Relaxed structures from a DFT study of these cases:
- an O vacancy with added H near the interface of amorphous Al2O3 on amorphous SiO2
- an O vacancy near the interface of amorphous Al2O3 on amorphous SiO2

They can include metastable forms and reference structures, such as a clean host or a free molecule. Learned potentials proposed many of the starting structures, and made any amorphous part.

A periodic cell (Al52HO147Si35, charge -1), relaxed in r2SCAN:
235
Lattice="11 0 0 0 11 0 0 0 24.3453" pbc="T T T"
Al 5.334 0.999 0.144
Al 2.378 8.423 0.057
Al 2.481 2.912 0.161
O 2.859 6.339 0.217
Si 7.118 7.426 0.247
O 1.029 1.947 0.364
Si 8.879 5.156 0.411
O 4.188 8.694 0.359
O 4.06 2.166 0.516
Al 5.971 4.827 0.586
O 2.399 10.297 0.604
Al 0.89 0.209 0.767
Al 10.498 2.806 0.846
O 7.623 4.355 1.124
O 9.413 1.539 1.168
O 6.051 6.554 1.17
O 8.081 8.322 1.245
Al 9.839 7.765 1.254
O 9.528 6.04 1.644
Al 3.848 9.987 1.639
O 5.131 0.192 1.746
O 1.857 8.008 1.703
O 2.609 3.692 1.785
Al 2.363 6.323 1.953
O 5.41 4.116 2.072
Al 4.148 2.955 2.197
O 10.9 3.539 2.393
O 0.623 10.859 2.508
Al 8.498 1.286 2.578
O 10.514 8.534 2.619
Al 7.395 9.11 2.834
O 7.488 10.851 2.785
O 1.16 5.535 2.939
Al 5.408 6.795 2.917
O 5.772 8.49 2.916
Al 1.253 9.184 2.905
Al 7.111 4.127 3.004
Al 10.294 5.14 2.996
O 7.067 2.286 3.093
Al 1.486 3.689 3.225
O 3.665 6.448 3.196
O 3.063 9.861 3.199
Al 5.916 0.873 3.275
O 4.404 1.993 3.638
O 8.736 4.399 3.673
Al 0.314 0.863 3.928
O 1.636 2.001 3.917
O 6.343 5.629 3.905
O 9.606 1.387 3.961
O 8.373 8.386 4.072
O 10.161 6.271 4.318
O 2.75 4.077 4.441
Al 10.189 7.994 4.356
O 0.983 8.529 4.536
Al 3.862 10.274 4.709
O 5.543 10.829 4.683
Al 3.021 5.76 4.816
Al 3.151 2.337 5.008
Al 9.422 2.406 5.41
O 10.844 3.434 5.354
Al 9.143 5.2 5.362
O 0.238 10.881 5.441
O 2.985 0.525 5.598
O 3.574 8.791 5.636
O 4.414 5.715 5.819
Al 6.223 5.949 5.751
Al 7.882 8.219 5.79
O 8.366 3.664 6.044
O 7.983 6.393 5.961
Al 1.885 8.319 5.997
O 6.102 7.744 6.15
O 7.975 10.053 6.072
Al 6.509 0.036 6.231
O 2.002 6.586 6.168
O 9.812 8.336 6.192
Al 9.678 10.457 6.459
Al 1.576 0.147 6.592
O 6.556 1.681 6.581
O 9.506 1.265 6.726
O 3.569 2.964 6.675
O 10.297 5.541 6.742
Al 4.74 8.525 6.927
Al 0.018 3.993 6.996
O 6.116 4.604 6.997
Al 7.116 3.174 7.149
Al 4.365 4.559 7.277
O 5.626 9.996 7.277
O 1.703 9.513 7.355
O 1.29 1.519 7.615
O 1.598 4.258 7.644
Al 9.853 6.978 7.662
Al 1.879 5.956 7.935
O 10.182 10.492 8.146
Al 2.535 2.805 8.22
O 10.141 3.18 8.308
O 3.603 5.901 8.344
Al 10.538 1.353 8.362
O 0.489 6.994 8.496
O 4.011 8.749 8.546
O 8.711 5.767 8.739
O 8.899 8.213 8.653
O 7.376 3.325 8.942
O 4.302 3.639 8.961
Al 2.442 9.39 9.024
Al 5.769 9.628 9.026
Al 8.995 4.093 9.29
Al 9.104 9.851 9.394
O 7.378 10.391 9.364
Al 7.825 7.098 9.461
O 6.254 7.931 9.642
O 5.086 0.137 9.708
Al 5.862 3.659 9.847
O 2.004 2.744 9.91
O 2.467 10.874 9.938
O 10.89 1.072 10.042
Al 3.76 5.337 10.132
O 1.779 5.468 10.113
Al 0.682 6.89 10.283
O 1.9 8.223 10.331
O 5.638 5.293 10.421
Al 6.678 0.667 10.536
Al 1.482 1.236 10.72
O 9.764 4.226 10.843
O 8.268 1.286 10.97
O 5.884 2.419 11.117
O 4.017 6.876 11.121
Al 4.015 10.864 11.087
Al 1.552 3.946 11.238
O 7.81 6.751 11.178
Al 5.878 6.961 11.224
O 10.339 7.329 11.257
Si 9.242 0.032 11.477
Si 2.959 8 11.627
O 3.343 4.173 11.68
O 3.717 9.341 11.861
O 5.781 10.93 11.95
O 3.074 0.98 12.07
O 0.962 2.407 12.134
O 7.563 3.995 12.229
Si 9.073 7.033 12.209
Si 9.158 4.242 12.338
H 8.282 10.374 12.407
O 0.929 5.009 12.528
O 10.364 0.49 12.615
Si 6.435 2.942 12.607
O 2.041 7.404 12.803
O 6.015 7.735 12.803
O 9.297 5.682 13.058
Si 10.796 1.932 13.185
O 8.587 8.17 13.247
O 9.692 3.081 13.287
Si 3.707 4.012 13.279
O 5.309 3.842 13.36
Si 6.089 0.227 13.507
O 6.861 1.675 13.529
Si 1.66 5.99 13.545
Si 3.24 1.1 13.688
Si 7.063 8.384 13.83
O 3.091 2.687 14.003
O 3.07 5.298 14.048
O 4.656 0.523 14.203
O 6.794 9.964 14.2
O 2.153 0.191 14.464
O 0.158 1.74 14.758
O 0.685 6.387 14.76
O 7.012 7.672 15.288
Si 1.033 0.644 15.535
O 0.198 10.393 16.097
Si 10.985 6.523 16.185
O 9.801 5.441 16.45
O 10.339 7.995 16.409
O 1.757 1.322 16.796
Si 6.853 7.823 16.873
Si 10.674 9.355 17.212
O 1.129 6.3 17.3
O 5.396 7.255 17.287
O 7.065 9.405 17.319
O 8.149 1.185 17.604
O 7.804 6.732 17.602
O 1.668 3.752 17.672
Si 8.852 5.526 17.768
O 3.197 8.308 17.924
O 8.208 4.017 17.969
O 9.429 9.968 18.024
Si 1.831 2.219 18.105
Si 7.95 10.581 18.065
Si 1.84 5.24 18.264
O 3.402 5.672 18.296
Si 4.2 7.094 18.318
O 0.711 9.017 18.393
Si 8.015 2.519 18.59
O 3.273 2.002 18.82
O 9.761 6.066 19.007
Si 2.189 8.996 18.974
O 0.726 1.713 19.207
O 6.527 2.295 19.232
O 2.63 10.505 19.242
O 7.28 10.766 19.545
O 1.113 5.226 19.726
Si 3.321 0.791 19.896
O 9.055 2.415 19.857
O 4.682 7.258 19.874
Si 6.335 0.953 20.145
O 4.826 0.423 20.209
Si 10.671 5.727 20.302
O 2.296 8.121 20.339
Si 0.793 1.393 20.81
O 9.713 4.691 21.084
Si 3.618 7.529 21.076
O 2.382 1.224 21.172
Si 9.576 3.12 21.236
O 10.966 0.103 21.297
O 10.99 6.812 21.422
O 0.076 2.606 21.595
O 6.635 1.321 21.658
O 3.321 6.204 21.937
O 4.271 8.638 22.053
O 9.922 8.966 22.132
O 8.56 2.818 22.45
Si 0.015 7.87 22.63
Si 10.108 10.505 22.554
O 8.672 0.211 22.749
Si 7.708 1.498 22.836
O 1.527 8.363 22.924
O 2.468 4.067 23.262
Si 3.4 5.369 23.317
Si 5.038 9.152 23.348
O 5.111 10.724 23.371
O 6.455 8.371 23.499
O 4.938 4.922 23.595
O 8.001 6.248 23.874
O 10.846 10.507 23.972
O 10.501 7.379 24.08
O 6.861 1.727 24.186
O 9.989 4.176 24.218

A periodic cell (Al52HO147Si35, charge +3), relaxed in r2SCAN:
235
Lattice="11 0 0 0 11 0 0 0 24.3453" pbc="T T T"
Al 2.459 8.283 0.024
Al 5.386 0.958 0.111
Al 2.57 2.902 0.121
O 2.93 6.274 0.142
Si 7.231 7.38 0.207
O 4.266 8.607 0.31
O 1.153 1.929 0.445
Si 9.034 5.131 0.43
O 4.104 2.12 0.537
Al 6.114 4.752 0.508
Al 0.999 0.166 0.738
O 2.454 10.171 0.658
Al 10.625 2.801 0.868
O 6.161 6.486 1.106
O 9.525 1.557 1.198
O 7.774 4.324 1.152
Al 9.968 7.702 1.207
O 8.205 8.251 1.236
Al 3.955 9.887 1.607
O 5.201 0.128 1.717
O 9.667 5.991 1.714
O 1.884 7.853 1.668
O 2.698 3.781 1.759
Al 2.461 6.176 1.882
O 5.534 4.048 2.007
Al 4.23 2.949 2.167
O 0.015 3.592 2.432
Al 8.56 1.26 2.545
O 0.726 10.806 2.497
O 10.577 8.505 2.59
Al 7.511 9.084 2.749
Al 5.492 6.751 2.796
O 5.911 8.432 2.846
Al 1.381 9.118 2.821
O 7.572 10.822 2.758
Al 7.19 4.067 2.95
O 7.144 2.237 3.134
Al 10.355 5.114 3.123
O 3.774 6.384 3.089
Al 5.973 0.809 3.216
Al 1.603 3.647 3.229
O 1.361 5.543 3.219
O 3.192 9.71 3.2
O 4.473 1.94 3.603
O 8.791 4.302 3.799
O 6.415 5.579 3.831
Al 0.375 0.812 3.871
O 9.677 1.355 3.954
O 1.658 1.98 3.976
O 8.476 8.563 4.163
Al 10.286 8.021 4.301
O 2.907 3.975 4.426
O 10.13 6.289 4.429
O 1.072 8.506 4.476
Al 2.905 5.729 4.614
O 5.622 10.714 4.621
Al 3.949 10.084 4.742
Al 3.237 2.25 4.957
Al 9.418 2.468 5.31
O 10.792 3.561 5.436
Al 9.09 5.2 5.445
O 0.346 10.861 5.422
O 3.102 0.448 5.593
Al 6.119 5.932 5.579
O 4.301 5.746 5.714
Al 7.716 8.141 5.687
O 5.982 7.769 5.759
O 3.558 8.69 5.789
O 7.891 6.394 6.007
Al 1.867 8.284 5.99
O 8.377 3.631 6.191
O 1.852 6.547 6.193
O 10.077 8.474 6.189
Al 6.403 10.935 6.192
Al 9.841 10.417 6.351
O 6.567 1.558 6.547
O 7.958 9.889 6.533
Al 1.688 0.115 6.559
O 9.57 1.224 6.615
O 3.531 2.912 6.711
O 6.023 4.564 6.865
Al 6.968 3.11 7.049
O 10.103 5.58 6.983
Al 4.811 8.219 7.036
Al 10.894 4.04 7.088
Al 4.279 4.573 7.114
O 5.402 9.965 7.184
O 1.584 9.501 7.391
Al 10.106 7.23 7.521
O 1.252 1.406 7.691
O 1.512 4.24 7.671
Al 1.882 5.951 7.908
Al 10.472 1.295 8.232
Al 2.457 2.793 8.183
O 3.659 6.002 8.189
O 9.942 10.502 8.231
O 10.07 3.09 8.415
O 8.773 7.996 8.442
Al 8.382 9.71 8.383
O 6.037 7.78 8.462
O 0.525 7.018 8.616
O 3.835 8.814 8.711
O 7.139 3.123 8.877
Al 5.425 9.651 8.896
O 4.197 3.742 9.007
Al 7.46 6.936 9.036
Al 2.239 9.355 9.072
Al 8.722 3.869 9.246
O 8.407 5.516 9.232
O 7.091 10.108 9.46
O 4.926 0.235 9.687
O 1.918 2.719 9.905
Al 5.737 3.579 9.882
O 1.944 5.427 9.905
Al 3.82 5.417 9.929
O 2.249 10.833 10.032
O 10.749 1.164 10.193
Al 0.746 6.726 10.412
Al 6.52 0.549 10.51
O 5.646 5.251 10.485
O 1.796 8.187 10.514
O 8.162 1.081 10.57
Al 1.514 1.286 10.831
O 7.358 7.361 10.831
O 9.285 3.382 10.998
O 10.139 7.751 11.027
H 10.341 8.695 10.977
Si 9.5 1.645 11.124
Al 1.638 4.038 11.123
O 4.01 6.876 11.126
Al 3.889 10.864 11.081
O 5.909 2.489 11.268
Al 5.765 6.705 11.54
Si 2.965 8.015 11.705
O 3.269 4.144 11.756
Si 8.687 7.331 11.809
O 3.768 9.336 11.859
O 0.796 5.586 11.975
O 5.697 10.939 11.95
O 2.91 0.966 12.083
O 9.057 5.821 12.122
O 0.889 2.636 12.19
Si 8.964 4.278 12.435
O 9.776 1.349 12.676
Si 6.219 2.944 12.846
O 7.473 3.943 12.823
O 2.166 7.514 13.003
O 5.997 7.386 13.097
O 8.441 8.282 13.054
Si 10.789 2.405 13.432
Si 3.473 3.944 13.368
O 10.03 3.831 13.526
O 5.087 3.895 13.506
Si 1.414 6.141 13.458
Si 5.882 0.141 13.553
Si 3.036 0.995 13.741
O 6.593 1.61 13.677
O 2.546 5.111 14.012
Si 7.028 8.303 13.955
O 2.967 2.574 14.071
O 6.663 9.881 14.128
O 4.409 0.298 14.183
O 1.83 0.165 14.387
O 0.258 6.43 14.508
O 0.077 1.891 14.897
O 7.292 7.709 15.398
Si 0.894 0.671 15.636
Si 10.822 6.538 16.098
O 10.981 10.491 16.177
O 9.611 5.505 16.384
O 10.31 8.041 16.395
O 1.803 1.278 16.785
O 1.108 6.177 16.981
Si 6.882 7.847 16.976
O 5.37 7.308 17.117
Si 10.617 9.355 17.297
O 7.047 9.43 17.386
O 1.647 3.702 17.597
O 8.172 1.157 17.673
Si 8.79 5.512 17.806
O 7.723 6.722 17.764
O 3.17 8.292 17.845
O 8.193 3.992 17.982
O 3.4 5.662 18.031
Si 1.843 2.199 18.116
Si 1.84 5.231 18.075
Si 4.189 7.078 18.179
O 9.394 9.888 18.177
Si 7.943 10.577 18.183
O 0.74 9.002 18.374
Si 8.012 2.506 18.646
O 3.279 2.009 18.833
O 9.806 6.038 18.948
Si 2.232 8.999 18.948
O 0.718 1.689 19.186
O 2.68 10.513 19.157
O 6.522 2.287 19.269
O 1.185 5.341 19.559
O 7.271 10.77 19.648
O 4.698 7.172 19.729
Si 3.33 0.779 19.899
O 9.057 2.427 19.9
Si 6.326 0.972 20.221
Si 10.754 5.748 20.233
O 4.822 0.435 20.277
O 2.39 8.148 20.318
Si 0.775 1.325 20.792
Si 3.713 7.485 20.991
O 9.877 4.679 21.058
O 10.953 0.014 21.23
O 2.36 1.159 21.159
Si 9.622 3.127 21.264
O 0.051 6.867 21.325
O 0.079 2.512 21.631
O 6.638 1.376 21.724
O 3.412 6.163 21.864
O 4.43 8.55 21.98
O 9.915 8.93 22.236
O 8.585 2.889 22.485
Si 10.132 10.493 22.547
Si 0.067 7.839 22.604
O 8.725 0.26 22.754
Si 7.757 1.542 22.861
O 1.572 8.345 22.912
O 2.57 4.014 23.194
Si 3.507 5.315 23.232
Si 5.129 9.09 23.301
O 5.156 10.666 23.363
O 6.572 8.355 23.494
O 5.037 4.866 23.552
O 8.132 6.19 23.882
O 10.921 10.551 23.941
O 10.601 7.239 24.047
O 6.916 1.728 24.236
O 10.153 4.165 24.237

A periodic cell (Al52HO147Si35, charge +3), relaxed in r2SCAN:
235
Lattice="11 0 0 0 11 0 0 0 24.3453" pbc="T T T"
Al 2.468 8.292 0.02
Al 5.392 0.979 0.095
Al 2.576 2.925 0.111
O 2.942 6.289 0.149
Si 7.23 7.391 0.204
O 4.273 8.625 0.288
O 1.161 1.948 0.435
Si 9.041 5.146 0.445
O 4.114 2.146 0.526
Al 6.124 4.768 0.515
O 2.461 10.185 0.642
Al 1.009 0.182 0.72
Al 10.633 2.817 0.861
O 6.165 6.5 1.112
O 9.526 1.573 1.165
O 7.782 4.336 1.171
Al 9.966 7.709 1.211
O 8.206 8.265 1.229
Al 3.961 9.9 1.591
O 5.202 0.146 1.696
O 9.658 6.001 1.74
O 1.897 7.871 1.669
O 2.7 3.802 1.752
Al 2.465 6.193 1.891
O 5.536 4.075 2.018
Al 4.232 2.972 2.16
O 0.014 3.598 2.434
Al 8.56 1.275 2.512
O 0.732 10.831 2.481
O 10.582 8.53 2.579
Al 7.499 9.103 2.734
O 7.573 10.84 2.733
Al 5.499 6.762 2.805
O 5.898 8.45 2.83
Al 1.383 9.141 2.813
Al 7.191 4.08 2.962
O 7.146 2.252 3.115
Al 10.376 5.123 3.142
O 3.778 6.396 3.106
Al 5.973 0.83 3.19
Al 1.61 3.673 3.225
O 1.348 5.556 3.208
O 3.187 9.737 3.18
O 4.471 1.955 3.588
Al 0.373 0.845 3.848
O 6.439 5.597 3.846
O 9.681 1.399 3.917
O 8.803 4.253 3.855
O 1.654 2.012 3.979
O 8.466 8.582 4.138
Al 10.279 8.053 4.287
O 2.921 3.997 4.418
O 10.112 6.319 4.424
O 1.069 8.521 4.472
Al 2.936 5.743 4.644
O 5.62 10.731 4.584
Al 3.947 10.117 4.715
Al 3.242 2.271 4.951
Al 9.401 2.59 5.215
O 10.793 3.667 5.417
O 0.333 10.894 5.394
Al 9.119 5.25 5.485
O 3.096 0.468 5.574
Al 6.148 5.956 5.605
O 4.345 5.74 5.731
Al 7.755 8.175 5.691
O 3.578 8.711 5.749
O 6.009 7.803 5.763
O 7.902 6.423 6.023
Al 1.896 8.288 5.967
Al 6.402 10.984 6.145
O 1.915 6.548 6.175
O 10.025 8.524 6.152
O 8.419 3.696 6.261
Al 9.807 10.501 6.293
O 6.569 1.62 6.435
Al 1.679 0.123 6.534
O 9.569 1.318 6.543
O 7.946 9.954 6.498
O 3.539 2.925 6.705
O 6.05 4.58 6.939
Al 6.996 3.12 7.048
O 10.134 5.654 7.019
Al 4.83 8.303 7.005
Al 10.897 4.093 7.088
Al 4.298 4.573 7.132
O 5.378 10.055 7.148
O 1.576 9.507 7.339
Al 10.149 7.322 7.518
O 1.243 1.423 7.666
O 1.522 4.257 7.655
Al 1.905 5.97 7.927
Al 10.462 1.353 8.152
Al 2.456 2.804 8.175
O 3.676 5.942 8.239
O 9.916 10.588 8.173
Al 8.374 9.765 8.349
O 10.091 3.13 8.439
O 6.074 7.926 8.448
O 8.768 8.051 8.4
O 0.614 7.148 8.543
O 3.823 8.852 8.657
O 7.175 2.974 8.908
Al 5.411 9.726 8.858
O 4.192 3.668 9.033
Al 7.463 6.992 9.007
Al 2.182 9.286 9.039
Al 8.707 3.873 9.235
O 8.277 5.482 9.157
O 7.094 10.357 9.37
O 4.841 0.271 9.673
O 1.854 2.718 9.886
Al 5.752 3.552 9.865
O 1.866 5.451 9.891
Al 3.785 5.346 9.99
O 2.18 10.797 9.982
O 10.665 1.161 10.223
Al 0.636 6.805 10.404
Al 6.391 0.638 10.521
O 5.655 5.178 10.513
O 1.827 8.154 10.504
Al 1.482 1.263 10.789
O 7.336 7.391 10.777
O 10.092 7.507 10.901
O 9.147 3.281 11.041
Al 3.789 10.794 11.023
Al 1.58 4.069 11.099
O 4.04 6.835 11.106
O 8.169 0.754 11.176
O 6.013 2.418 11.247
Si 9.568 1.655 11.286
Al 5.805 6.667 11.514
O 3.252 4.148 11.68
Si 8.742 7.288 11.709
Si 2.975 7.954 11.682
O 3.762 9.289 11.833
H 8.275 10.983 11.764
O 5.63 10.888 11.915
O 2.843 0.911 12.036
O 0.774 5.542 11.998
O 0.899 2.666 12.193
O 8.698 5.735 12.175
Si 8.897 4.235 12.534
O 9.89 1.375 12.824
Si 6.195 2.832 12.896
O 2.214 7.446 12.998
O 8.447 8.248 12.972
O 7.566 3.61 13.075
O 6.013 7.286 13.098
Si 3.478 3.915 13.294
O 5.099 3.906 13.388
Si 1.416 6.101 13.444
Si 10.883 2.499 13.512
O 10.1 3.913 13.517
Si 5.739 10.991 13.536
Si 2.973 0.925 13.692
O 6.365 1.483 13.745
Si 7.066 8.216 13.905
O 3.062 2.509 13.991
O 2.531 5.029 13.985
O 4.253 0.069 14.14
O 6.626 9.787 14.059
O 1.694 0.217 14.337
O 0.298 6.427 14.524
O 0.153 2.064 15.006
O 7.339 7.689 15.379
Si 0.883 0.738 15.667
Si 10.858 6.562 16.104
O 10.93 10.59 16.209
O 9.634 5.542 16.385
O 10.379 8.081 16.383
O 1.887 1.255 16.782
Si 6.902 7.843 16.95
O 1.127 6.175 17.002
O 5.388 7.3 17.098
Si 10.628 9.398 17.298
O 7.055 9.432 17.355
O 1.659 3.685 17.603
O 8.194 1.154 17.663
Si 8.812 5.526 17.805
O 7.74 6.732 17.764
O 3.164 8.251 17.813
O 8.228 3.998 17.97
O 3.426 5.635 18.029
Si 1.88 2.183 18.118
Si 1.86 5.216 18.081
Si 4.206 7.059 18.159
O 9.388 9.866 18.19
Si 7.946 10.574 18.171
O 0.772 9.084 18.364
Si 8.038 2.51 18.633
O 3.301 2.022 18.866
Si 2.268 9.004 18.919
O 9.825 6.045 18.954
O 2.794 10.496 19.105
O 0.741 1.634 19.155
O 6.545 2.296 19.251
O 1.205 5.329 19.565
O 7.266 10.773 19.631
O 4.706 7.176 19.711
Si 3.36 0.766 19.902
O 9.078 2.424 19.891
Si 6.351 0.992 20.217
Si 10.773 5.742 20.236
O 4.848 0.469 20.322
O 2.403 8.163 20.299
Si 0.778 1.288 20.766
Si 3.727 7.502 20.975
O 2.353 1.083 21.148
O 9.892 4.672 21.056
O 10.909 0.011 21.21
Si 9.658 3.116 21.253
O 0.069 6.856 21.333
O 0.126 2.512 21.588
O 6.685 1.413 21.71
O 3.432 6.189 21.867
O 4.445 8.577 21.952
O 9.918 8.914 22.248
O 8.656 2.857 22.499
Si 10.122 10.48 22.544
Si 0.075 7.828 22.612
O 8.705 0.221 22.777
Si 7.784 1.538 22.869
O 1.577 8.344 22.912
O 2.581 4.038 23.186
Si 3.521 5.337 23.232
Si 5.139 9.107 23.281
O 5.178 10.684 23.345
O 6.575 8.357 23.481
O 5.049 4.882 23.556
O 8.133 6.195 23.891
O 10.937 10.565 23.92
O 10.61 7.23 24.059
O 6.924 1.747 24.23
O 10.164 4.191 24.244

A periodic cell (Al52HO147Si35, charge +3), relaxed in r2SCAN:
235
Lattice="11 0 0 0 11 0 0 0 24.3453" pbc="T T T"
Al 2.48 8.272 0.029
Al 5.388 0.967 0.115
Al 2.587 2.92 0.119
O 2.953 6.278 0.149
Si 7.237 7.384 0.214
O 4.287 8.602 0.316
O 1.177 1.937 0.446
Si 9.052 5.142 0.435
O 4.115 2.138 0.548
Al 6.139 4.76 0.51
O 2.479 10.167 0.648
Al 1.031 0.168 0.721
Al 10.644 2.815 0.836
O 9.507 1.587 1.087
O 6.174 6.489 1.121
O 7.796 4.326 1.167
Al 9.979 7.704 1.213
O 8.218 8.253 1.239
Al 3.97 9.887 1.606
O 5.201 0.14 1.721
O 9.665 5.994 1.734
O 1.897 7.848 1.675
O 2.712 3.819 1.755
Al 2.477 6.168 1.891
O 5.55 4.06 2.011
Al 4.237 2.971 2.175
Al 8.564 1.262 2.442
O 0.028 3.6 2.413
O 0.751 10.809 2.479
O 10.582 8.52 2.59
Al 7.517 9.098 2.737
O 7.579 10.834 2.716
Al 5.504 6.751 2.813
O 5.926 8.433 2.848
Al 1.396 9.121 2.822
Al 7.192 4.065 2.949
O 7.169 2.239 3.126
Al 10.397 5.126 3.127
O 3.782 6.383 3.111
Al 5.982 0.823 3.209
Al 1.615 3.659 3.224
O 1.345 5.553 3.223
O 3.202 9.714 3.197
O 4.489 1.964 3.61
Al 0.389 0.839 3.833
O 9.719 1.419 3.803
O 8.825 4.22 3.836
O 6.444 5.574 3.852
O 1.68 1.994 3.955
O 8.477 8.615 4.173
Al 10.284 8.046 4.298
O 2.913 3.994 4.423
O 10.074 6.314 4.404
O 1.075 8.506 4.48
O 5.63 10.732 4.61
Al 2.909 5.743 4.651
Al 3.952 10.1 4.74
Al 3.24 2.27 4.966
Al 9.348 2.641 5.056
O 10.809 3.585 5.415
O 0.331 10.89 5.392
Al 9.056 5.275 5.468
O 3.099 0.463 5.585
Al 6.105 5.943 5.607
O 4.305 5.742 5.745
O 5.941 7.792 5.713
Al 7.665 8.184 5.675
O 3.545 8.714 5.785
O 7.861 6.449 6.023
Al 1.863 8.287 6.005
O 8.379 3.696 6.191
O 1.88 6.545 6.201
O 10.086 8.536 6.173
Al 9.769 10.439 6.213
Al 6.382 10.995 6.19
O 9.428 1.26 6.331
Al 1.679 0.116 6.539
O 6.512 1.621 6.534
O 7.938 9.923 6.515
O 3.49 2.931 6.724
O 6.02 4.583 6.916
O 10.103 5.655 6.957
Al 4.81 8.262 7.022
Al 6.988 3.143 7.065
Al 10.876 4.115 7.051
Al 4.272 4.568 7.15
O 5.388 10.009 7.166
O 1.575 9.527 7.392
Al 10.136 7.301 7.523
O 1.178 1.452 7.605
O 1.47 4.264 7.692
Al 10.368 1.439 7.802
Al 1.887 5.967 7.96
Al 2.412 2.817 8.208
O 9.88 10.721 8.197
O 3.655 5.938 8.251
O 10.025 3.086 8.369
O 6.07 7.827 8.405
O 8.788 8.064 8.404
Al 8.38 9.767 8.366
O 0.572 7.1 8.561
O 3.841 8.818 8.675
O 7.145 3.08 8.905
Al 5.429 9.67 8.88
O 4.143 3.661 9.05
Al 7.489 6.977 9.019
Al 2.241 9.336 9.083
O 8.386 5.506 9.156
Al 8.707 3.866 9.289
O 7.088 10.177 9.42
O 4.91 0.224 9.704
O 1.776 2.702 9.918
Al 5.711 3.527 9.892
O 1.862 5.453 9.928
H 10.501 0.157 9.985
Al 3.772 5.352 10.011
O 2.24 10.838 10.034
Al 0.626 6.823 10.419
Al 6.495 0.551 10.548
O 10.738 0.942 10.526
O 5.633 5.177 10.513
O 1.836 8.17 10.492
O 8.164 1.014 10.703
O 7.35 7.364 10.788
Al 1.578 1.276 10.927
O 10.112 7.589 10.913
O 9.321 3.354 11.038
Al 1.548 4.065 11.139
O 4.033 6.835 11.132
Al 3.9 10.813 11.101
Si 9.419 1.652 11.333
O 5.92 2.418 11.271
Al 5.809 6.663 11.531
O 3.222 4.117 11.717
Si 8.763 7.333 11.725
Si 2.97 7.965 11.693
O 3.764 9.291 11.865
O 0.751 5.524 12.027
O 5.673 10.886 11.965
O 2.945 0.939 12.106
O 0.87 2.586 12.246
O 8.811 5.79 12.202
Si 8.965 4.278 12.521
O 9.687 1.44 12.884
Si 6.207 2.865 12.867
O 7.563 3.694 12.922
O 2.167 7.461 12.984
O 8.451 8.27 12.992
O 6.015 7.322 13.1
Si 3.486 3.93 13.333
O 5.107 3.919 13.416
Si 10.804 2.459 13.542
Si 1.405 6.105 13.462
Si 5.828 0.041 13.58
O 10.103 3.915 13.575
O 6.46 1.537 13.739
Si 3.041 0.959 13.771
Si 7.077 8.241 13.919
O 2.551 5.069 14.004
O 3.054 2.545 14.063
O 6.655 9.808 14.13
O 4.348 0.149 14.211
O 1.773 0.205 14.388
O 0.292 6.428 14.546
O 0.114 1.978 15.013
O 7.343 7.674 15.383
Si 0.901 0.7 15.688
Si 10.847 6.544 16.123
O 10.976 10.528 16.223
O 9.639 5.505 16.407
O 10.338 8.05 16.419
O 1.865 1.258 16.82
O 1.125 6.182 17.019
Si 6.912 7.832 16.951
O 5.393 7.307 17.105
Si 10.63 9.364 17.323
O 7.076 9.418 17.371
O 1.687 3.697 17.612
O 8.19 1.145 17.689
Si 8.807 5.506 17.82
O 7.737 6.713 17.769
O 3.194 8.296 17.846
O 8.216 3.982 17.997
Si 1.883 2.198 18.142
Si 1.866 5.228 18.096
O 3.424 5.667 18.053
Si 4.219 7.083 18.174
O 9.406 9.876 18.215
Si 7.954 10.562 18.191
O 0.765 9.021 18.39
Si 8.031 2.496 18.66
O 3.308 2.016 18.881
O 9.816 6.031 18.971
Si 2.26 9.001 18.952
O 0.745 1.687 19.2
O 2.72 10.511 19.172
O 6.54 2.278 19.286
O 1.203 5.321 19.579
O 4.73 7.186 19.726
O 7.268 10.754 19.651
Si 3.351 0.773 19.932
O 9.072 2.414 19.92
Si 6.345 0.966 20.238
Si 10.77 5.734 20.246
O 4.84 0.437 20.326
O 2.412 8.143 20.32
Si 0.787 1.311 20.802
Si 3.742 7.49 20.986
O 9.896 4.666 21.077
O 10.95 0.003 21.225
O 2.366 1.135 21.187
Si 9.64 3.115 21.28
O 0.068 6.854 21.338
O 6.669 1.374 21.74
O 0.095 2.496 21.651
O 3.445 6.17 21.866
O 4.445 8.558 21.982
O 9.927 8.917 22.252
O 8.613 2.876 22.513
Si 10.142 10.482 22.549
Si 0.078 7.825 22.615
O 8.732 0.237 22.773
Si 7.781 1.531 22.884
O 1.581 8.332 22.927
O 2.588 4.026 23.19
Si 3.53 5.324 23.232
Si 5.141 9.095 23.305
O 5.161 10.671 23.372
O 6.586 8.361 23.499
O 5.058 4.868 23.558
O 8.13 6.186 23.89
O 10.946 10.551 23.934
O 10.605 7.221 24.057
O 10.181 4.197 24.228
O 6.926 1.722 24.255
